Relaxed surfaces of Fe2Ge3 (R-3c)

Miller indices refer to the conventional cell with roughly a = 5.4 Å, c = 17.9 Å. A slab's termination, or an adsorbate's site, needn't be the most stable one. Unless it was free, the lattice is the bulk crystal's, which may come from another functional.

A (01-12) slab (12 Fe and 18 Ge atoms), relaxed in RPBE:
30
Lattice="5.4465 0 0 0 6.7836 0 0 0 25.4757" pbc="T T F"
Ge 3.913 2.298 7.217
Ge 4.256 5.689 7.217
Fe 2.764 0.463 8.035
Fe 5.406 3.855 8.035
Ge 0.821 1.738 8.491
Ge 1.903 5.13 8.491
Fe 2.669 3.068 9.219
Fe 0.054 6.46 9.219
Ge 3.755 1.043 10.066
Ge 4.414 4.435 10.066
Ge 0.991 0.391 11.241
Ge 1.732 3.783 11.241
Fe 2.729 1.721 12.068
Fe 5.44 5.112 12.068
Ge 4.666 3.013 12.738
Ge 3.504 6.405 12.738
Fe 5.44 0.914 13.408
Fe 2.729 4.306 13.408
Ge 1.732 2.244 14.235
Ge 0.991 5.636 14.235
Ge 4.414 1.592 15.41
Ge 3.755 4.983 15.41
Fe 2.669 2.959 16.257
Fe 0.054 6.35 16.257
Ge 1.903 0.897 16.985
Ge 0.821 4.288 16.985
Fe 5.406 2.172 17.441
Fe 2.764 5.563 17.441
Ge 4.256 0.337 18.258
Ge 3.913 3.729 18.258

A (01-12) slab with H added as an adsorbate (24 Fe, 36 Ge and 1 H atoms), relaxed in RPBE with the first 32 atoms held:
61
Lattice="5.4465 6.7836 0 -5.4465 6.7836 0 0 0 25.4757" pbc="T T F"
Ge -1.533 2.298 5.967
Ge -1.19 5.689 5.967
Ge 4.256 5.689 5.967
Ge -1.533 9.081 5.967
Fe -0.04 3.855 6.785
Fe -2.683 7.247 6.785
Fe 2.764 7.247 6.785
Fe -0.04 10.639 6.785
Ge 0.821 1.738 7.241
Ge -3.544 5.13 7.241
Ge 1.903 5.13 7.241
Ge 0.821 8.522 7.241
Fe 0.054 6.46 7.969
Fe -2.777 9.851 7.969
Fe 2.669 9.851 7.969
Fe 0.054 13.243 7.969
Ge -1.032 4.435 8.816
Ge -1.691 7.827 8.816
Ge 3.755 7.827 8.816
Ge -1.032 11.218 8.816
Ge 1.732 3.783 9.991
Ge -4.455 7.175 9.991
Ge 0.991 7.175 9.991
Ge 1.732 10.566 9.991
Fe -0.006 5.112 10.818
Fe -2.717 8.504 10.818
Fe 2.729 8.504 10.818
Fe -0.006 11.896 10.818
Ge -0.78 3.013 11.488
Ge -1.943 6.405 11.488
Ge 3.504 6.405 11.488
Ge -0.78 9.797 11.488
Fe 2.726 4.31 12.149
Fe -0.005 0.914 12.166
Fe -2.723 4.306 12.158
Fe -0.004 7.695 12.154
Ge 1.745 2.234 12.972
Ge -4.447 5.646 13.002
Ge 0.985 5.623 13
Ge 1.73 9.029 12.977
Ge 3.781 4.996 14.135
Ge -1.013 1.6 14.175
Ge -1.691 4.979 14.154
Ge -1.03 8.37 14.16
Fe -2.757 9.773 14.949
Fe 0.037 6.328 15.03
Fe 2.678 9.74 14.995
Fe 0.054 13.142 15.033
Ge 1.876 7.674 15.675
Ge 0.788 4.253 15.801
Ge -3.601 7.763 15.775
Ge 0.824 11.079 15.788
Fe 2.715 5.542 16.136
Fe -2.716 5.609 16.153
Fe -0.044 8.961 16.2
Fe -0.13 2.167 16.351
Ge -1.629 3.773 17.048
Ge -1.227 7.143 16.997
Ge 4.162 7.083 16.992
Ge -1.585 10.499 16.976
H 0.868 1.921 17.495

A (01-12) slab with H added as an adsorbate (24 Fe, 36 Ge and 1 H atoms), relaxed in RPBE with the first 32 atoms held:
61
Lattice="5.4465 6.7836 0 -5.4465 6.7836 0 0 0 25.4757" pbc="T T F"
Ge -1.533 2.298 5.967
Ge -1.19 5.689 5.967
Ge 4.256 5.689 5.967
Ge -1.533 9.081 5.967
Fe -0.04 3.855 6.785
Fe -2.683 7.247 6.785
Fe 2.764 7.247 6.785
Fe -0.04 10.639 6.785
Ge 0.821 1.738 7.241
Ge -3.544 5.13 7.241
Ge 1.903 5.13 7.241
Ge 0.821 8.522 7.241
Fe 0.054 6.46 7.969
Fe -2.777 9.851 7.969
Fe 2.669 9.851 7.969
Fe 0.054 13.243 7.969
Ge -1.032 4.435 8.816
Ge -1.691 7.827 8.816
Ge 3.755 7.827 8.816
Ge -1.032 11.218 8.816
Ge 1.732 3.783 9.991
Ge -4.455 7.175 9.991
Ge 0.991 7.175 9.991
Ge 1.732 10.566 9.991
Fe -0.006 5.112 10.818
Fe -2.717 8.504 10.818
Fe 2.729 8.504 10.818
Fe -0.006 11.896 10.818
Ge -0.78 3.013 11.488
Ge -1.943 6.405 11.488
Ge 3.504 6.405 11.488
Ge -0.78 9.797 11.488
Fe 2.732 4.302 12.143
Fe -0.004 7.694 12.146
Fe -0.012 0.92 12.166
Fe -2.719 4.307 12.153
Ge 1.726 2.249 12.992
Ge -4.437 5.647 12.991
Ge 1.015 5.647 12.989
Ge 1.712 9.043 12.985
Ge 3.836 4.94 14.113
Ge -1.036 8.363 14.138
Ge -1.065 1.609 14.168
Ge -1.7 4.979 14.161
Fe 0.053 6.343 15.006
Fe -2.755 9.754 15.005
Fe 2.618 9.77 15.011
Fe 0.056 13.167 14.989
Ge 0.815 4.266 15.691
Ge -3.563 7.707 15.727
Ge 1.888 7.689 15.721
Ge 0.765 11.131 15.872
Fe 2.778 5.562 16.066
Fe -0.04 8.999 16.132
Fe -0.076 2.17 16.205
Fe -2.695 5.596 16.179
Ge -1.546 3.764 17.003
Ge 4.24 7.076 17.001
Ge -1.202 7.176 16.977
Ge -1.705 10.391 17.138
H -2.115 10.203 18.646

A (01-12) slab with N added as an adsorbate (24 Fe, 36 Ge and 1 N atoms), relaxed in RPBE with the first 32 atoms held:
61
Lattice="5.4465 6.7836 0 -5.4465 6.7836 0 0 0 25.4757" pbc="T T F"
Ge -1.533 2.298 5.967
Ge -1.19 5.689 5.967
Ge 4.256 5.689 5.967
Ge -1.533 9.081 5.967
Fe -0.04 3.855 6.785
Fe -2.683 7.247 6.785
Fe 2.764 7.247 6.785
Fe -0.04 10.639 6.785
Ge 0.821 1.738 7.241
Ge -3.544 5.13 7.241
Ge 1.903 5.13 7.241
Ge 0.821 8.522 7.241
Fe 0.054 6.46 7.969
Fe -2.777 9.851 7.969
Fe 2.669 9.851 7.969
Fe 0.054 13.243 7.969
Ge -1.032 4.435 8.816
Ge -1.691 7.827 8.816
Ge 3.755 7.827 8.816
Ge -1.032 11.218 8.816
Ge 1.732 3.783 9.991
Ge -4.455 7.175 9.991
Ge 0.991 7.175 9.991
Ge 1.732 10.566 9.991
Fe -0.006 5.112 10.818
Fe -2.717 8.504 10.818
Fe 2.729 8.504 10.818
Fe -0.006 11.896 10.818
Ge -0.78 3.013 11.488
Ge -1.943 6.405 11.488
Ge 3.504 6.405 11.488
Ge -0.78 9.797 11.488
Fe -0.006 0.913 12.162
Fe -2.706 4.301 12.163
Fe 2.718 4.318 12.157
Fe -0.006 7.699 12.154
Ge -4.437 5.635 12.948
Ge 1.723 2.254 12.983
Ge 0.959 5.623 13.005
Ge 1.751 8.994 12.987
Ge 3.726 5.065 14.148
Ge -1.051 1.585 14.175
Ge -1.717 4.995 14.189
Ge -1.049 8.377 14.155
Fe 0.019 6.364 15.023
Fe 2.646 9.75 15.011
Fe -2.759 9.819 14.957
Fe 0.11 13.153 14.954
Ge 0.701 10.941 15.57
Ge 0.821 4.323 15.794
Ge -3.535 7.836 15.787
Ge 1.948 7.695 15.888
Fe -0.08 2.201 16.181
Fe 2.8 5.581 16.209
Fe -2.853 5.653 16.232
Fe -0.096 8.876 16.223
N 0.766 12.429 16.795
Ge -1.634 3.728 16.98
Ge -1.23 7.055 17.042
Ge -1.558 10.488 17.046
Ge 4.643 6.881 17.18

A (01-12) slab with N added as an adsorbate (24 Fe, 36 Ge and 1 N atoms), relaxed in RPBE with the first 32 atoms held:
61
Lattice="5.4465 6.7836 0 -5.4465 6.7836 0 0 0 25.4757" pbc="T T F"
Ge -1.533 2.298 5.967
Ge -1.19 5.689 5.967
Ge 4.256 5.689 5.967
Ge -1.533 9.081 5.967
Fe -0.04 3.855 6.785
Fe -2.683 7.247 6.785
Fe 2.764 7.247 6.785
Fe -0.04 10.639 6.785
Ge 0.821 1.738 7.241
Ge -3.544 5.13 7.241
Ge 1.903 5.13 7.241
Ge 0.821 8.522 7.241
Fe 0.054 6.46 7.969
Fe -2.777 9.851 7.969
Fe 2.669 9.851 7.969
Fe 0.054 13.243 7.969
Ge -1.032 4.435 8.816
Ge -1.691 7.827 8.816
Ge 3.755 7.827 8.816
Ge -1.032 11.218 8.816
Ge 1.732 3.783 9.991
Ge -4.455 7.175 9.991
Ge 0.991 7.175 9.991
Ge 1.732 10.566 9.991
Fe -0.006 5.112 10.818
Fe -2.717 8.504 10.818
Fe 2.729 8.504 10.818
Fe -0.006 11.896 10.818
Ge -0.78 3.013 11.488
Ge -1.943 6.405 11.488
Ge 3.504 6.405 11.488
Ge -0.78 9.797 11.488
Fe 0.009 0.919 12.149
Fe -2.729 4.295 12.12
Fe 2.715 4.319 12.163
Fe -0.003 7.692 12.17
Ge 1.74 2.247 13.008
Ge -4.429 5.648 12.971
Ge 0.999 5.66 13.032
Ge 1.745 9.013 13
Ge -1.644 4.885 14.073
Ge 3.824 4.993 14.125
Ge -1.021 1.578 14.158
Ge -1.03 8.394 14.169
Fe 2.718 9.738 15.005
Fe -2.73 9.785 14.999
Fe 0.115 13.168 14.988
Fe -0.061 6.322 15.082
Ge 0.936 11.139 15.73
Ge 0.821 4.269 15.821
Ge -3.448 7.718 15.822
Ge 1.828 7.72 15.762
Fe -2.516 5.62 16.107
Fe 2.734 5.611 16.076
Fe -0.004 2.148 16.184
Fe -0.04 9.072 16.158
N -0.718 5.561 16.794
Ge 4.231 7.129 16.917
Ge -1.487 10.669 16.941
Ge -1.58 3.63 17.191
Ge -1.128 7.332 17.382

A (01-12) slab with N added as an adsorbate (24 Fe, 36 Ge and 1 N atoms), relaxed in RPBE with the first 32 atoms held:
61
Lattice="5.4465 6.7836 0 -5.4465 6.7836 0 0 0 25.4757" pbc="T T F"
Ge -1.533 2.298 5.967
Ge -1.19 5.689 5.967
Ge 4.256 5.689 5.967
Ge -1.533 9.081 5.967
Fe -0.04 3.855 6.785
Fe -2.683 7.247 6.785
Fe 2.764 7.247 6.785
Fe -0.04 10.639 6.785
Ge 0.821 1.738 7.241
Ge -3.544 5.13 7.241
Ge 1.903 5.13 7.241
Ge 0.821 8.522 7.241
Fe 0.054 6.46 7.969
Fe -2.777 9.851 7.969
Fe 2.669 9.851 7.969
Fe 0.054 13.243 7.969
Ge -1.032 4.435 8.816
Ge -1.691 7.827 8.816
Ge 3.755 7.827 8.816
Ge -1.032 11.218 8.816
Ge 1.732 3.783 9.991
Ge -4.455 7.175 9.991
Ge 0.991 7.175 9.991
Ge 1.732 10.566 9.991
Fe -0.006 5.112 10.818
Fe -2.717 8.504 10.818
Fe 2.729 8.504 10.818
Fe -0.006 11.896 10.818
Ge -0.78 3.013 11.488
Ge -1.943 6.405 11.488
Ge 3.504 6.405 11.488
Ge -0.78 9.797 11.488
Fe -2.718 4.293 12.138
Fe -0.008 0.914 12.157
Fe 2.728 4.313 12.151
Fe -0.01 7.704 12.168
Ge 1.721 2.252 12.982
Ge -4.418 5.655 12.986
Ge 1.009 5.659 12.98
Ge 1.747 9.012 12.996
Ge -1.645 4.915 14.12
Ge 3.772 4.999 14.147
Ge -1.022 1.568 14.18
Ge -1.049 8.416 14.164
Fe 0.002 6.372 14.964
Fe -2.805 9.802 14.977
Fe 0.084 13.117 15.014
Fe 2.676 9.74 15.055
Ge 0.805 4.32 15.712
Ge 1.871 7.677 15.736
Ge 0.765 11.005 15.696
Ge -3.461 7.736 15.775
Fe -2.762 5.604 16.06
Fe 0.002 2.17 16.176
Fe 2.759 5.581 16.172
Fe -0.117 8.899 16.24
Ge 4.298 7.081 16.989
Ge -1.584 10.517 17.023
Ge -1.53 3.627 17.06
Ge -0.983 6.895 17.207
N -1.93 5.337 17.737

A (01-12) slab with N added as an adsorbate (24 Fe, 36 Ge and 1 N atoms), relaxed in RPBE with the first 32 atoms held:
61
Lattice="5.4465 6.7836 0 -5.4465 6.7836 0 0 0 25.4757" pbc="T T F"
Ge -1.533 2.298 5.967
Ge -1.19 5.689 5.967
Ge 4.256 5.689 5.967
Ge -1.533 9.081 5.967
Fe -0.04 3.855 6.785
Fe -2.683 7.247 6.785
Fe 2.764 7.247 6.785
Fe -0.04 10.639 6.785
Ge 0.821 1.738 7.241
Ge -3.544 5.13 7.241
Ge 1.903 5.13 7.241
Ge 0.821 8.522 7.241
Fe 0.054 6.46 7.969
Fe -2.777 9.851 7.969
Fe 2.669 9.851 7.969
Fe 0.054 13.243 7.969
Ge -1.032 4.435 8.816
Ge -1.691 7.827 8.816
Ge 3.755 7.827 8.816
Ge -1.032 11.218 8.816
Ge 1.732 3.783 9.991
Ge -4.455 7.175 9.991
Ge 0.991 7.175 9.991
Ge 1.732 10.566 9.991
Fe -0.006 5.112 10.818
Fe -2.717 8.504 10.818
Fe 2.729 8.504 10.818
Fe -0.006 11.896 10.818
Ge -0.78 3.013 11.488
Ge -1.943 6.405 11.488
Ge 3.504 6.405 11.488
Ge -0.78 9.797 11.488
Fe -2.707 4.303 12.13
Fe -0.002 0.925 12.203
Fe 2.729 4.3 12.151
Fe -0.023 7.693 12.151
Ge -4.427 5.63 12.949
Ge 1.711 9.021 12.943
Ge 1.721 2.277 13.038
Ge 1 5.642 12.973
Ge -1.639 4.953 14.122
Ge 3.754 4.969 14.14
Ge -1.117 1.543 14.219
Ge -1.011 8.373 14.175
Fe 2.604 9.767 14.936
Fe 0.043 13.138 14.917
Fe 0.096 6.341 15.003
Fe -2.739 9.747 15.092
Ge 0.767 11.058 15.644
Ge -3.592 7.66 15.743
Ge 0.973 4.376 15.796
Ge 1.942 7.721 15.837
Fe -2.688 5.523 16.119
Fe 2.947 5.659 16.22
Fe -0.044 8.945 16.208
Ge -1.485 3.621 16.787
Ge 4.557 7.187 16.95
Ge -1.213 7.095 16.975
Fe 0.519 2.379 17.096
Ge -1.479 10.533 17.109
N 1.016 2.576 18.526

A (01-12) slab (24 Fe and 36 Ge atoms), relaxed in RPBE with the first 32 atoms held:
60
Lattice="5.4465 6.7836 0 -5.4465 6.7836 0 0 0 25.4757" pbc="T T F"
Ge -1.533 2.298 5.967
Ge -1.19 5.689 5.967
Ge 4.256 5.689 5.967
Ge -1.533 9.081 5.967
Fe -0.04 3.855 6.785
Fe -2.683 7.247 6.785
Fe 2.764 7.247 6.785
Fe -0.04 10.639 6.785
Ge 0.821 1.738 7.241
Ge -3.544 5.13 7.241
Ge 1.903 5.13 7.241
Ge 0.821 8.522 7.241
Fe 0.054 6.46 7.969
Fe -2.777 9.851 7.969
Fe 2.669 9.851 7.969
Fe 0.054 13.243 7.969
Ge -1.032 4.435 8.816
Ge -1.691 7.827 8.816
Ge 3.755 7.827 8.816
Ge -1.032 11.218 8.816
Ge 1.732 3.783 9.991
Ge -4.455 7.175 9.991
Ge 0.991 7.175 9.991
Ge 1.732 10.566 9.991
Fe -0.006 5.112 10.818
Fe -2.717 8.504 10.818
Fe 2.729 8.504 10.818
Fe -0.006 11.896 10.818
Ge -0.78 3.013 11.488
Ge -1.943 6.405 11.488
Ge 3.504 6.405 11.488
Ge -0.78 9.797 11.488
Fe -0.006 0.914 12.16
Fe -2.716 4.306 12.16
Fe 2.729 4.305 12.158
Fe -0.006 7.698 12.157
Ge 1.731 2.246 12.986
Ge -4.456 5.632 12.984
Ge 0.985 5.631 12.985
Ge 1.733 9.026 12.984
Ge -1.033 1.595 14.162
Ge -1.691 4.985 14.166
Ge 3.748 4.99 14.161
Ge -1.029 8.377 14.161
Fe 0.056 6.353 15.008
Fe -2.775 9.743 15.01
Fe 2.667 9.742 15.007
Fe 0.05 13.135 15.002
Ge 0.824 4.292 15.742
Ge -3.547 7.68 15.729
Ge 1.906 7.679 15.742
Ge 0.815 11.071 15.718
Fe -0.039 2.176 16.194
Fe -2.691 5.564 16.196
Fe 2.77 5.564 16.2
Fe -0.035 8.955 16.191
Ge -1.535 3.731 17.008
Ge -1.194 7.123 17.006
Ge 4.262 7.125 17.011
Ge -1.53 10.508 17.012
